Relaxed point defects in CdSnP2 (I-42d)

Each is one defect in a periodic cell, named by the atoms that it adds and removes. Nearby atoms may have rearranged, and its site needn't be the most stable one. Unless it was free, the lattice is the bulk crystal's, which may come from another functional.

One P vacancy (Cd12P23Sn12, charge -3), relaxed in r2SCAN+rVV10:
47
Lattice="2.9543 -8.8629 -5.7766 2.9543 8.8629 -5.7766 8.8629 -2.9543 5.7766" pbc="T T T"
Cd 6.008 2.458 -8.978
Cd 5.928 -2.885 -8.689
P 4.488 -4.461 -7.279
P 7.454 -1.43 -7.227
P 4.439 1.373 -7.182
Cd 2.969 -3.044 -5.776
Cd 8.849 -2.999 -5.762
Sn 5.929 -0.092 -5.772
Cd 2.976 2.959 -5.78
Sn 5.646 -6.209 -5.685
Cd 3.102 -8.314 -5.363
P 7.264 -4.526 -4.427
P 13.301 -4.352 -4.423
P 7.379 1.458 -4.388
P 4.505 4.45 -4.365
P 4.456 -1.514 -4.298
P 10.435 -1.515 -4.332
Sn 5.654 -8.523 -3.01
Cd 8.778 -5.927 -2.893
Sn 5.919 -3.058 -2.929
Sn 11.839 -3.019 -2.874
Cd 8.888 -0.017 -2.917
Sn 5.932 2.931 -2.939
Cd 2.956 -0.003 -2.826
P 4.38 -4.548 -1.59
P 10.39 -10.272 -1.455
P 7.369 -1.559 -1.472
P 10.356 1.549 -1.463
P 4.451 1.584 -1.476
P 7.408 4.394 -1.492
P 7.434 -7.518 -1.404
P 10.328 -4.436 -1.433
P 1.412 -1.373 -1.247
Cd 5.979 -5.909 -0.054
Sn 2.996 -2.978 -0.078
Sn 8.873 -2.949 -0.008
Cd 5.839 -0.033 -0.045
Sn 8.87 2.979 -0.004
Sn 8.954 -8.823 0.057
P 10.294 -1.462 1.446
P 4.243 -1.402 1.427
P 7.384 1.484 1.387
P 7.415 -4.385 1.456
P 10.385 -7.407 1.616
Cd 5.855 -2.822 2.859
Sn 8.851 0.077 2.866
Sn 8.915 -5.797 2.957

One P vacancy (Cd12P23Sn12, charge -1), relaxed in r2SCAN+rVV10:
47
Lattice="2.9543 -8.8629 -5.7766 2.9543 8.8629 -5.7766 8.8629 -2.9543 5.7766" pbc="T T T"
Sn 8.509 0.244 -8.74
Cd 6.011 -2.9 -8.648
Cd 5.792 3.053 -8.477
P 4.481 -4.414 -7.309
P 4.47 1.347 -7.185
P 7.492 -1.49 -7.135
Cd 2.995 -2.961 -5.853
Sn 11.787 -0.012 -5.781
Cd 3.008 2.945 -5.755
Sn 5.497 -6.188 -5.733
Cd 8.827 -3.127 -5.706
Sn 5.977 -0.1 -5.749
P 7.167 -4.608 -4.418
P 13.321 -4.394 -4.347
P 4.466 -1.5 -4.32
P 10.376 -1.528 -4.336
P 7.362 1.472 -4.336
P 4.532 4.444 -4.34
Cd 8.787 -5.913 -2.923
Sn 5.947 -3.01 -2.943
Sn 11.829 -2.972 -2.9
Cd 8.875 -0.01 -2.887
Cd 3.039 0.07 -2.894
Sn 5.924 2.937 -2.865
P 10.376 -10.209 -1.483
P 7.388 -7.511 -1.491
P 10.32 -4.402 -1.479
P 7.364 -1.53 -1.452
P 10.408 1.513 -1.466
P 7.446 4.396 -1.464
P 4.504 -4.401 -1.409
P 1.576 -1.507 -1.442
P 4.408 1.6 -1.405
Cd 6.016 -5.974 0
Sn 8.881 -2.935 -0.02
Cd 5.836 -0.009 -0.022
Sn 8.923 2.964 -0.031
Sn 3.047 -2.923 0.053
P 10.343 -7.402 1.417
P 10.296 -1.456 1.447
P 7.418 1.518 1.365
P 7.453 -4.4 1.461
P 4.293 -1.346 1.541
Sn 8.883 0.12 2.835
Sn 8.923 -5.882 2.883
Cd 5.892 -2.868 2.863
Cd 8.824 -2.967 5.615

One P vacancy (Cd12P23Sn12, charge -2, atomic moments summing to 0.5 μB), relaxed in r2SCAN+rVV10:
47
Lattice="2.9543 -8.8629 -5.7766 2.9543 8.8629 -5.7766 8.8629 -2.9543 5.7766" pbc="T T T"
Cd 6.045 2.571 -8.871
Cd 5.945 -2.866 -8.713
Sn 8.553 0.23 -8.714
P 4.464 -4.415 -7.331
P 7.441 -1.489 -7.156
P 4.464 1.368 -7.201
Sn 5.574 -6.151 -5.776
Sn 5.922 -0.097 -5.751
Cd 2.999 2.955 -5.783
Cd 8.844 -3.072 -5.717
Cd 3.199 -8.372 -5.478
P 7.2 -4.576 -4.417
P 13.339 -4.304 -4.424
P 7.359 1.459 -4.363
P 4.512 4.451 -4.355
P 4.437 -1.516 -4.304
P 10.4 -1.522 -4.322
Cd 8.776 -5.935 -2.911
Sn 5.914 -3.039 -2.929
Sn 11.837 -3.005 -2.883
Cd 2.961 0.011 -2.856
Cd 8.869 -0.016 -2.897
Sn 5.924 2.939 -2.909
P 4.401 -4.5 -1.541
P 10.312 -4.425 -1.459
P 7.349 -1.547 -1.456
P 10.376 1.533 -1.466
P 4.42 1.584 -1.461
P 7.422 4.396 -1.478
P 10.403 -10.253 -1.436
P 7.393 -7.515 -1.442
P 1.457 -1.404 -1.288
Sn 8.891 -8.849 0.032
Cd 11.82 -5.973 -0.031
Cd 5.967 -5.924 -0.034
Sn 3.01 -2.959 -0.033
Sn 8.87 -2.943 -0.015
Cd 5.829 -0.006 -0.026
Sn 8.92 2.999 -0.018
P 10.293 -1.455 1.436
P 7.409 1.518 1.365
P 10.381 -7.438 1.538
P 7.442 -4.409 1.457
P 4.269 -1.388 1.485
Sn 8.842 0.089 2.843
Sn 8.936 -5.84 2.944
Cd 5.9 -2.856 2.882

One P vacancy (Cd12P23Sn12, charge -4, atomic moments summing to 0.5 μB), relaxed in r2SCAN+rVV10:
47
Lattice="2.9543 -8.8629 -5.7766 2.9543 8.8629 -5.7766 8.8629 -2.9543 5.7766" pbc="T T T"
Cd 5.914 -2.907 -8.674
P 4.471 -4.464 -7.253
P 7.445 -1.423 -7.251
P 4.48 1.407 -7.247
Cd 2.951 -3.032 -5.763
Cd 8.862 -2.971 -5.782
Sn 5.927 -0.077 -5.796
Cd 3 2.952 -5.803
Sn 5.552 -6.163 -5.526
Cd 3.201 -8.4 -5.326
P 7.295 -4.479 -4.424
P 13.285 -4.368 -4.413
P 7.374 1.468 -4.395
P 4.504 4.449 -4.36
P 4.453 -1.49 -4.294
P 10.435 -1.497 -4.348
Cd 3.151 -6.306 -3.27
Sn 5.562 -8.564 -3.176
Cd 8.759 -5.93 -2.883
Sn 5.927 -3.041 -2.924
Sn 11.836 -3 -2.887
Cd 8.887 -0.005 -2.922
Sn 5.906 2.911 -2.91
Cd 2.971 0.017 -2.786
P 4.388 -4.538 -1.591
P 7.359 -7.57 -1.502
P 7.363 -1.533 -1.461
P 10.353 1.553 -1.456
P 7.414 4.38 -1.488
P 10.444 -10.328 -1.412
P 10.321 -4.416 -1.436
P 4.39 1.639 -1.393
P 1.42 -1.36 -1.223
Cd 5.994 -5.936 -0.096
Sn 3.025 -2.964 -0.052
Sn 8.932 -8.817 -0.016
Sn 8.866 -2.938 -0.003
Cd 5.792 -0.03 -0.031
Sn 8.853 2.958 0.017
P 7.424 -4.418 1.428
P 10.309 -1.462 1.444
P 7.373 1.457 1.413
P 4.294 -1.456 1.485
P 10.337 -7.413 1.575
Cd 5.922 -2.869 2.88
Sn 8.855 0.051 2.891
Sn 8.94 -5.803 2.955

One Cd vacancy (Cd11P24Sn12, charge -2), relaxed in r2SCAN+rVV10:
47
Lattice="2.9543 -8.8629 -5.7766 2.9543 8.8629 -5.7766 8.8629 -2.9543 5.7766" pbc="T T T"
Cd 5.844 -2.858 -8.777
P 4.455 -4.457 -7.273
P 7.375 -1.419 -7.247
P 4.427 1.427 -7.248
Sn 5.843 -5.94 -5.76
Cd 2.964 -2.983 -5.776
Cd 8.868 -2.948 -5.802
Sn 5.886 -0.006 -5.784
Cd 2.956 2.944 -5.77
P 4.357 -7.582 -4.575
P 13.368 -4.246 -4.536
P 7.324 -4.435 -4.355
P 4.442 -1.461 -4.297
P 10.389 -1.475 -4.337
P 7.327 1.475 -4.333
P 4.484 4.442 -4.333
Sn 5.858 -8.811 -2.97
Cd 3.03 -6.022 -3.014
Sn 11.863 -3.008 -2.958
Cd 8.857 -5.912 -2.893
Sn 5.9 -2.967 -2.893
Cd 8.869 -0.001 -2.887
Sn 5.902 2.96 -2.879
Cd 2.847 -0.066 -2.767
P 7.373 -7.448 -1.457
P 4.417 -4.425 -1.476
P 10.353 -4.385 -1.453
P 7.379 -1.532 -1.433
P 4.415 1.527 -1.438
P 10.342 1.526 -1.446
P 7.415 4.371 -1.441
P 10.53 -10.39 -1.233
P 1.314 -1.431 -1.22
Sn 8.899 -8.903 -0.05
Cd 5.932 -5.897 0.014
Sn 8.877 -2.96 0.014
Sn 2.941 -2.93 -0.04
Cd 5.885 -0.002 0.028
Sn 8.927 2.99 0.048
P 7.449 1.48 1.442
P 10.289 -7.404 1.452
P 7.452 -4.431 1.483
P 4.403 -1.516 1.49
P 10.291 -1.477 1.476
Sn 8.804 -0.036 2.946
Sn 8.941 -5.881 2.952
Cd 6.018 -2.88 3.005

One Sn vacancy (Cd12P24Sn11, charge -4), loosely relaxed in r2SCAN+rVV10:
47
Lattice="2.9543 -8.8629 -5.7766 2.9543 8.8629 -5.7766 8.8629 -2.9543 5.7766" pbc="T T T"
Cd 5.932 -0.01 -11.501
Sn 8.805 -0.129 -8.587
Cd 6.052 -2.814 -8.513
Cd 5.78 2.82 -8.5
P 4.442 -4.455 -7.208
P 7.213 -1.13 -7
P 4.577 1.181 -6.975
Cd 8.715 -2.85 -5.905
Cd 3.056 2.895 -5.891
Sn 5.913 -5.935 -5.775
Sn 11.792 0.009 -5.767
Sn 5.922 5.865 -5.778
Cd 8.761 2.8 -5.651
Cd 3.052 -2.843 -5.642
P 4.761 -1.317 -4.558
P 7.032 1.289 -4.572
P 10.342 -1.482 -4.362
P 4.497 -7.384 -4.278
P 7.325 -4.426 -4.335
P 13.235 -4.404 -4.256
P 4.447 4.459 -4.296
Cd 8.726 0.128 -3.065
Sn 5.767 -2.922 -2.98
Cd 3.102 -0.131 -3.046
Sn 6.008 2.89 -2.998
Cd 8.862 -5.887 -2.888
Sn 11.828 2.941 -2.883
Cd 8.855 5.887 -2.891
Sn 11.864 -2.793 -2.796
P 7.382 -7.438 -1.467
P 7.388 -1.559 -1.526
P 1.515 -1.51 -1.462
P 4.428 1.535 -1.5
P 10.303 1.513 -1.462
P 10.351 -10.291 -1.438
P 4.446 -4.444 -1.426
P 10.369 -4.381 -1.449
P 7.347 4.398 -1.419
Cd 5.936 0 -0.08
Sn 8.853 -2.954 -0.037
Sn 8.889 3.009 0.01
P 7.427 -4.468 1.42
P 4.415 -1.471 1.405
P 10.313 -1.493 1.428
P 7.449 1.476 1.428
P 10.33 -7.404 1.46
Sn 8.904 -0.001 2.884

One Sn vacancy (Cd12P24Sn11, charge -3, atomic moments summing to 0.5 μB), loosely relaxed in r2SCAN+rVV10:
47
Lattice="2.9543 -8.8629 -5.7766 2.9543 8.8629 -5.7766 8.8629 -2.9543 5.7766" pbc="T T T"
Sn 8.798 -0.089 -8.608
Cd 6.001 -2.849 -8.548
Cd 5.831 2.853 -8.538
P 4.43 -4.456 -7.2
P 7.18 -1.158 -7.049
P 4.605 1.209 -7.031
Cd 2.985 -8.867 -5.751
Sn 5.926 -5.929 -5.791
Cd 8.722 -2.846 -5.839
Sn 11.804 0.011 -5.774
Cd 3.045 2.888 -5.814
Sn 5.921 5.873 -5.778
Cd 3.049 -2.854 -5.621
Cd 8.768 2.809 -5.643
P 4.763 -1.312 -4.572
P 7.038 1.306 -4.566
P 4.494 -7.371 -4.306
P 7.319 -4.421 -4.329
P 13.247 -4.419 -4.298
P 10.36 -1.463 -4.336
P 4.466 4.453 -4.292
Sn 5.767 -2.91 -2.975
Cd 3.107 -0.139 -3.046
Cd 8.718 0.128 -3.048
Sn 6.012 2.891 -2.978
Cd 8.861 -5.89 -2.884
Sn 11.825 2.944 -2.873
Cd 8.864 5.89 -2.895
Sn 11.873 -2.861 -2.816
P 7.374 -7.432 -1.458
P 7.38 -1.552 -1.519
P 1.521 -1.51 -1.465
P 4.432 1.529 -1.503
P 10.318 1.489 -1.454
P 10.353 -10.291 -1.447
P 4.456 -4.43 -1.418
P 10.368 -4.394 -1.438
P 7.342 4.422 -1.417
Cd 5.921 -0.005 -0.067
Sn 8.847 -2.956 -0.038
Sn 8.871 2.99 0.004
P 7.429 -4.467 1.422
P 4.401 -1.473 1.425
P 10.306 -1.511 1.44
P 7.437 1.473 1.43
P 10.32 -7.402 1.468
Sn 8.9 0.005 2.883

One interstitial P atom (Cd12P25Sn12, charge +1), relaxed in r2SCAN+rVV10:
49
Lattice="2.9543 -8.8629 -5.7766 2.9543 8.8629 -5.7766 8.8629 -2.9543 5.7766" pbc="T T T"
Cd 6.958 -2.913 -8.662
Cd 5.905 2.922 -8.685
P 3.999 -4.481 -7.245
P 4.397 1.501 -7.166
P 7.641 -1.203 -7.112
Sn 5.838 -5.822 -5.925
Cd 8.953 -2.975 -5.763
Sn 5.875 0.024 -5.8
Sn 11.81 -0.042 -5.776
Cd 2.973 8.643 -5.617
P 4.789 4.295 -4.564
P 7.333 -4.423 -4.46
P 4.47 -7.36 -4.421
P 4.459 -1.464 -4.371
P 7.436 1.377 -4.383
P 10.409 -1.508 -4.301
P 13.075 -4.623 -4.144
Sn 6.022 -8.727 -2.984
Cd 8.866 -5.854 -2.97
Sn 5.948 -2.949 -2.999
Sn 6.016 2.843 -2.98
Cd 8.892 -0.055 -2.865
Cd 2.873 -0.029 -2.928
Sn 11.776 2.935 -2.893
Cd 8.792 5.865 -2.923
Sn 11.775 -2.914 -2.764
P 4.546 -4.436 -1.583
P 4.338 1.583 -1.588
P 7.496 -7.392 -1.473
P 7.313 -1.495 -1.479
P 7.332 4.343 -1.501
P 10.225 -4.336 -1.439
P 1.48 -1.58 -1.442
P 10.302 1.528 -1.44
P 10.249 -10.534 -1.299
Sn 3.139 -2.97 -0.165
Cd 5.781 0.056 -0.128
Cd 5.941 -5.945 -0.043
Sn 8.749 -2.925 -0.005
Sn 8.727 2.881 -0.034
Cd 11.632 -5.784 0.099
Cd 11.71 0.074 0.099
P 7.387 -4.45 1.442
P 4.416 -1.462 1.391
P 7.295 1.403 1.413
P 10.257 -7.419 1.47
P 10.198 -1.49 1.453
P 10.583 2.198 2.385
Sn 8.587 -0.209 2.892

One interstitial P atom (Cd12P25Sn12, charge -1), loosely relaxed in r2SCAN+rVV10:
49
Lattice="2.9543 -8.8629 -5.7766 2.9543 8.8629 -5.7766 8.8629 -2.9543 5.7766" pbc="T T T"
Cd 5.88 -2.845 -8.743
P 4.509 -4.481 -7.314
P 7.416 -1.443 -7.221
P 4.497 1.572 -7.076
Cd 3.09 -2.85 -5.969
Sn 5.894 -5.909 -5.773
Cd 8.893 -2.971 -5.798
Sn 5.97 0.01 -5.793
Cd 8.817 2.962 -5.759
Sn 5.885 5.859 -5.784
Cd 3.036 2.742 -5.363
P 4.457 -7.422 -4.357
P 4.487 -1.43 -4.359
P 10.358 -1.425 -4.389
P 7.328 -4.404 -4.338
P 7.348 1.491 -4.294
P 4.569 4.441 -4.194
P 13.12 -4.178 -4.112
Sn 5.919 -8.878 -2.91
Cd 2.942 -5.88 -2.943
Sn 5.897 -2.916 -2.907
Cd 8.841 0.022 -2.899
Cd 8.889 5.877 -2.886
Cd 8.76 -5.825 -2.761
Cd 2.964 -0.07 -2.804
Sn 5.988 2.955 -2.806
Sn 11.77 -2.675 -2.745
P 10.89 1.051 -1.866
P 10.345 -10.316 -1.457
P 4.436 -4.379 -1.478
P 1.444 -1.596 -1.465
P 7.33 -7.44 -1.408
P 10.323 -4.266 -1.436
P 7.367 -1.478 -1.443
P 4.435 1.527 -1.422
P 7.451 4.372 -1.382
P 10.881 2.187 -0.053
Sn 8.89 -8.862 -0.042
Sn 8.791 -2.94 0.017
Cd 5.878 0.002 0.037
Cd 11.76 5.824 -0.006
Sn 8.703 3.108 0.351
P 10.508 -7.376 1.173
P 7.427 -4.468 1.43
P 4.383 -1.527 1.445
P 10.191 -1.59 1.578
P 7.26 1.497 1.598
Sn 9.024 -6.008 2.65
Sn 8.825 0.036 2.896

One interstitial P atom (Cd12P25Sn12, charge -3), loosely relaxed in r2SCAN+rVV10:
49
Lattice="2.9543 -8.8629 -5.7766 2.9543 8.8629 -5.7766 8.8629 -2.9543 5.7766" pbc="T T T"
Cd 5.857 -3.058 -8.743
Sn 8.922 -0.067 -8.654
P 7.271 -1.397 -7.309
P 4.442 -4.554 -7.207
P 4.4 1.504 -7.237
Cd 8.737 -2.923 -5.884
Sn 11.878 -0.09 -5.803
Sn 5.871 0.05 -5.803
Sn 5.893 5.732 -5.841
Sn 5.949 -5.887 -5.729
Cd 3.078 8.508 -5.601
P 4.552 -7.49 -4.353
P 13.114 -4.595 -4.35
P 4.6 -1.552 -4.376
P 10.379 -1.523 -4.38
P 7.374 1.497 -4.391
P 4.402 4.326 -4.417
P 7.312 -4.386 -4.299
Cd 9.001 -5.831 -3.008
Cd 9.186 0.246 -2.992
Sn 5.938 2.98 -2.954
Cd 3.026 -5.96 -2.94
Sn 11.896 -2.957 -2.923
Cd 3.171 -0.099 -2.906
Sn 6.191 -2.733 -2.698
P 7.317 4.583 -1.688
P 4.501 -4.382 -1.561
P 7.467 -7.469 -1.473
P 10.324 -4.256 -1.453
P 1.618 -1.571 -1.515
P 10.385 1.929 -1.515
P 4.477 1.586 -1.438
P 10.419 -10.63 -1.162
P 7.832 -0.627 -0.96
Cd 11.642 0.143 -0.208
Cd 5.948 -5.882 -0.073
Cd 11.866 -5.825 -0.109
Sn 8.977 -2.713 0.025
Cd 5.557 -0.109 0.049
P 8.616 0.92 0.461
Sn 7.916 3.357 0.452
P 10.451 -7.44 1.289
P 7.603 -4.399 1.282
P 4.305 -1.695 1.474
P 10.538 -1.507 1.558
P 7.088 0.737 2.049
Sn 9.031 -5.946 2.733
Cd 6.134 -2.997 2.8
Sn 8.956 -0.377 3.176

One interstitial P atom (Cd12P25Sn12, charge +2, atomic moments summing to 0.5 μB), loosely relaxed in r2SCAN+rVV10:
49
Lattice="2.9543 -8.8629 -5.7766 2.9543 8.8629 -5.7766 8.8629 -2.9543 5.7766" pbc="T T T"
Cd 7.01 -2.867 -8.654
P 4.11 -4.448 -7.298
P 4.422 1.485 -7.191
P 7.629 -1.18 -7.069
Sn 5.885 -5.856 -5.906
Sn 5.854 0.035 -5.76
Sn 11.803 -0.018 -5.773
Cd 8.933 -2.971 -5.714
Cd 2.986 8.703 -5.678
P 4.701 4.255 -4.521
P 4.458 -7.339 -4.415
P 7.303 -4.417 -4.424
P 4.44 -1.474 -4.363
P 7.417 1.404 -4.364
P 10.431 -1.512 -4.299
P 13.115 -4.613 -4.176
Sn 6.009 -8.706 -2.966
Cd 8.862 -5.861 -2.975
Sn 5.903 -2.952 -2.962
Cd 2.948 -5.913 -2.912
Cd 8.878 -0.071 -2.881
Cd 2.872 -0.032 -2.928
Sn 6.007 2.836 -2.919
Sn 11.787 2.936 -2.92
Cd 8.81 5.872 -2.908
Sn 11.782 -2.928 -2.759
P 4.355 1.532 -1.553
P 7.481 -7.373 -1.463
P 4.497 -4.433 -1.526
P 10.228 -4.351 -1.452
P 1.463 -1.577 -1.452
P 7.315 -1.508 -1.48
P 10.318 1.509 -1.479
P 7.33 4.369 -1.467
P 10.262 -10.469 -1.32
Sn 3.072 -2.961 -0.126
Cd 5.792 -0.003 -0.09
Sn 8.746 2.858 -0.073
Cd 5.932 -5.933 -0.027
Sn 8.748 -2.942 -0.014
Cd 11.696 -0.004 0.025
Cd 11.663 -5.796 0.052
P 10.279 -7.408 1.443
P 7.384 -4.446 1.446
P 4.378 -1.479 1.43
P 10.204 -1.509 1.441
P 7.303 1.413 1.4
P 10.596 2.17 2.264
Sn 8.617 -0.188 2.859

One interstitial P atom (Cd12P25Sn12, charge -2, atomic moments summing to 0.5 μB), loosely relaxed in r2SCAN+rVV10:
49
Lattice="2.9543 -8.8629 -5.7766 2.9543 8.8629 -5.7766 8.8629 -2.9543 5.7766" pbc="T T T"
Cd 5.914 -3.116 -8.711
Sn 8.879 -0.074 -8.607
Cd 5.942 2.939 -8.639
P 4.417 -4.541 -7.207
P 7.316 -1.49 -7.248
P 4.384 1.438 -7.247
Cd 3.044 -2.889 -5.854
Cd 8.788 -3.005 -5.77
Sn 11.853 -0.057 -5.751
Sn 5.851 -0.025 -5.811
Sn 5.892 5.725 -5.831
Sn 5.914 -5.866 -5.71
Cd 3.115 8.684 -5.619
P 10.381 -1.539 -4.357
P 7.337 1.487 -4.449
P 4.443 4.28 -4.387
P 4.541 -7.426 -4.271
P 13.26 -4.543 -4.334
P 7.327 -4.42 -4.251
P 4.582 -1.559 -4.324
P 9.97 -7.87 -3.791
Cd 9.038 0.176 -3.065
Cd 3.088 -0.052 -2.959
Sn 11.846 -3.011 -2.928
Sn 5.938 2.891 -2.915
Cd 8.878 -5.812 -2.811
Sn 6.23 -2.705 -2.646
P 10.639 1.662 -1.695
P 7.331 4.517 -1.604
P 4.517 -4.352 -1.546
P 1.624 -1.525 -1.453
P 7.399 -7.491 -1.391
P 10.379 -4.318 -1.418
P 4.375 1.595 -1.445
P 10.364 -10.557 -1.189
P 7.743 -0.412 -0.959
Sn 9.063 3.182 -0.431
Sn 8.728 -2.73 -0.195
Cd 5.92 -5.85 -0.028
Cd 11.647 -0.064 0.008
Cd 5.468 -0.043 0.082
P 8.564 0.99 0.494
P 10.445 -7.413 1.329
P 7.523 -4.395 1.346
P 4.262 -1.667 1.49
P 10.281 -1.62 1.527
Sn 9.106 -5.79 2.687
Cd 6.052 -2.936 2.811
Sn 8.851 -0.271 3.136

One interstitial P atom (Cd12P25Sn12, charge -4, atomic moments summing to 0.5 μB), loosely relaxed in r2SCAN+rVV10:
49
Lattice="2.9543 -8.8629 -5.7766 2.9543 8.8629 -5.7766 8.8629 -2.9543 5.7766" pbc="T T T"
Cd 5.867 -3.095 -8.77
Sn 8.95 -0.085 -8.636
P 7.273 -1.419 -7.321
P 4.422 -4.555 -7.23
P 4.427 1.484 -7.243
Cd 3.028 -2.885 -5.872
Cd 8.713 -2.924 -5.86
Sn 11.9 -0.101 -5.791
Sn 5.871 0.023 -5.81
Sn 5.898 5.711 -5.822
Sn 5.934 -5.852 -5.721
Cd 3.128 8.57 -5.644
Sn 10.887 -5.358 -5.255
P 13.199 -4.559 -4.383
P 10.41 -1.556 -4.382
P 4.597 -1.549 -4.357
P 7.378 1.471 -4.407
P 4.419 4.271 -4.413
P 4.586 -7.484 -4.33
P 7.3 -4.369 -4.252
Cd 3.1 -0.056 -2.976
Cd 9.225 0.237 -3.027
Cd 3.053 -5.961 -2.915
Cd 9.015 -5.809 -2.948
Sn 11.925 -3.003 -2.913
Sn 5.96 2.939 -2.93
Sn 6.21 -2.691 -2.63
P 7.294 4.591 -1.679
P 4.531 -4.382 -1.535
P 1.652 -1.588 -1.512
P 4.406 1.602 -1.454
P 10.447 1.82 -1.462
P 7.466 -7.481 -1.437
P 10.384 -4.28 -1.421
P 10.435 -10.607 -1.206
P 7.801 -0.359 -0.981
Sn 8.72 -2.726 -0.187
Cd 11.642 0.014 -0.145
Cd 5.96 -5.88 -0.016
Cd 5.508 -0.102 0.019
P 8.604 1.091 0.438
P 10.478 -7.46 1.306
P 7.63 -4.48 1.341
P 4.329 -1.71 1.48
P 10.363 -1.606 1.451
P 7.047 0.798 1.999
Sn 9.043 -5.996 2.786
Cd 6.152 -3.048 2.804
Sn 8.93 -0.348 3.086

One interstitial Sn atom (Cd12P24Sn13, charge +4), loosely relaxed in r2SCAN+rVV10:
49
Lattice="2.9543 -8.8629 -5.7766 2.9543 8.8629 -5.7766 8.8629 -2.9543 5.7766" pbc="T T T"
Cd 5.919 -2.992 -8.704
Cd 5.859 2.983 -8.647
P 4.313 -4.374 -7.287
P 7.348 -1.422 -7.32
P 4.438 1.414 -7.231
Sn 5.617 -5.848 -5.806
Cd 8.849 -2.689 -5.799
Sn 5.923 -0.015 -5.837
Cd 2.978 2.889 -5.796
Cd 2.969 8.838 -5.762
Cd 2.931 -2.907 -5.711
Sn 11.813 0.033 -5.741
Sn 8.86 -5.908 -5.605
P 7.235 -4.384 -4.437
P 7.389 1.432 -4.423
P 4.437 4.441 -4.403
P 4.393 -7.378 -4.307
P 13.289 -4.412 -4.301
P 4.56 -1.495 -4.334
P 10.415 -1.46 -4.307
Sn 5.915 2.93 -3.137
Cd 2.912 -0.135 -2.975
Sn 5.878 -8.824 -2.919
Sn 11.827 -2.951 -2.888
Cd 8.881 0.036 -2.932
Sn 5.881 -2.88 -2.743
Cd 8.883 -5.905 -2.62
P 7.496 -1.517 -1.457
P 10.454 1.446 -1.524
P 10.288 -10.332 -1.36
P 7.353 -7.463 -1.431
P 4.436 -4.414 -1.439
P 10.365 -4.331 -1.396
P 1.475 -1.507 -1.433
P 4.429 1.638 -1.41
P 7.385 4.249 -1.414
Cd 5.944 -5.88 -0.007
Sn 2.939 -2.972 -0.049
Cd 5.927 -0.257 0.026
Sn 9.158 2.899 -0.044
Sn 8.865 -2.956 0.076
P 7.542 1.441 1.349
P 10.31 -7.364 1.439
P 7.402 -4.436 1.485
P 4.305 -1.506 1.465
P 10.307 -1.443 1.49
Cd 5.953 -2.838 2.818
Sn 8.907 -5.892 2.868
Sn 8.851 -0.118 3.018

One interstitial Sn atom (Cd12P24Sn13, charge +2), loosely relaxed in r2SCAN+rVV10:
49
Lattice="2.9543 -8.8629 -5.7766 2.9543 8.8629 -5.7766 8.8629 -2.9543 5.7766" pbc="T T T"
Cd 5.991 -2.694 -8.346
P 4.674 1.215 -7.445
P 4.349 -4.535 -7.231
P 7.582 -1.348 -7.079
Cd 3.288 2.693 -6.122
Sn 5.9 -5.927 -5.8
Sn 5.982 -0.025 -5.705
Sn 11.736 -0.017 -5.744
Cd 2.952 8.791 -5.74
Cd 8.886 -3 -5.648
P 4.467 -7.403 -4.38
P 13.189 -4.515 -4.364
P 4.452 4.429 -4.387
P 7.29 -4.453 -4.321
P 4.463 -1.476 -4.349
P 7.364 1.514 -4.302
P 10.361 -1.481 -4.249
Cd 3.015 -5.848 -2.992
Sn 5.938 -8.814 -2.924
Cd 8.836 -5.904 -2.893
Sn 5.872 -2.959 -2.89
Sn 11.785 -3.027 -2.906
Cd 2.94 0.011 -2.929
Sn 5.837 2.91 -2.917
Cd 8.827 -0.012 -2.835
P 7.238 4.482 -1.568
P 1.438 -1.5 -1.51
P 4.402 1.5 -1.46
P 7.388 -7.418 -1.445
P 4.399 -4.389 -1.446
P 10.32 -4.408 -1.443
P 7.343 -1.533 -1.445
P 10.339 1.541 -1.442
P 10.175 -10.458 -1.332
Sn 8.654 3.049 -0.156
Sn 2.919 -2.906 -0.082
Cd 5.895 -5.898 -0.025
Cd 11.794 -5.9 0.01
Sn 8.842 -2.954 -0.042
Cd 5.887 -0.009 -0.017
P 10.269 -7.401 1.41
P 7.417 -4.425 1.41
P 4.336 -1.468 1.398
P 10.263 -1.446 1.422
Sn 10.621 1.387 1.387
P 7.385 1.471 1.438
Sn 8.85 -5.906 2.827
Cd 5.854 -2.965 2.77
Sn 8.63 -0.17 3.009

One interstitial Sn atom (Cd12P24Sn13, charge +3, atomic moments summing to 0.6 μB), relaxed in r2SCAN+rVV10:
49
Lattice="2.9543 -8.8629 -5.7766 2.9543 8.8629 -5.7766 8.8629 -2.9543 5.7766" pbc="T T T"
Cd 5.918 -2.999 -8.677
Cd 5.872 2.99 -8.643
P 4.347 -4.411 -7.256
P 7.357 -1.437 -7.29
P 4.441 1.415 -7.242
Sn 5.671 -5.857 -5.767
Cd 8.86 -2.756 -5.791
Sn 5.912 -0.017 -5.833
Sn 11.825 0.014 -5.752
Cd 2.977 2.899 -5.811
Cd 2.962 8.842 -5.76
Cd 2.937 -2.922 -5.732
Sn 8.869 -5.896 -5.645
P 7.388 1.428 -4.424
P 4.433 4.442 -4.4
P 4.402 -7.387 -4.296
P 7.249 -4.393 -4.334
P 13.294 -4.425 -4.295
P 4.511 -1.467 -4.343
P 10.413 -1.467 -4.312
Sn 5.918 2.932 -3.13
Cd 2.907 -0.096 -2.955
Sn 5.883 -8.838 -2.901
Sn 11.826 -2.959 -2.893
Cd 8.869 0.012 -2.92
Sn 5.848 -2.867 -2.789
Cd 8.883 -5.916 -2.63
P 7.446 -1.508 -1.452
P 10.428 1.457 -1.52
P 4.393 1.602 -1.469
P 7.435 4.3 -1.487
P 10.313 -10.328 -1.386
P 7.353 -7.466 -1.414
P 4.424 -4.387 -1.432
P 10.366 -4.336 -1.399
P 1.467 -1.506 -1.438
Cd 5.93 -5.874 -0.012
Sn 2.932 -2.954 -0.033
Sn 8.864 -2.946 0.042
Cd 5.915 -0.181 0.028
Sn 9.116 2.899 -0.023
P 10.309 -7.371 1.438
P 7.531 1.45 1.441
P 7.419 -4.432 1.458
P 4.32 -1.491 1.462
P 10.322 -1.463 1.459
Cd 5.959 -2.859 2.816
Sn 8.899 -5.894 2.862
Sn 8.89 -0.115 2.98
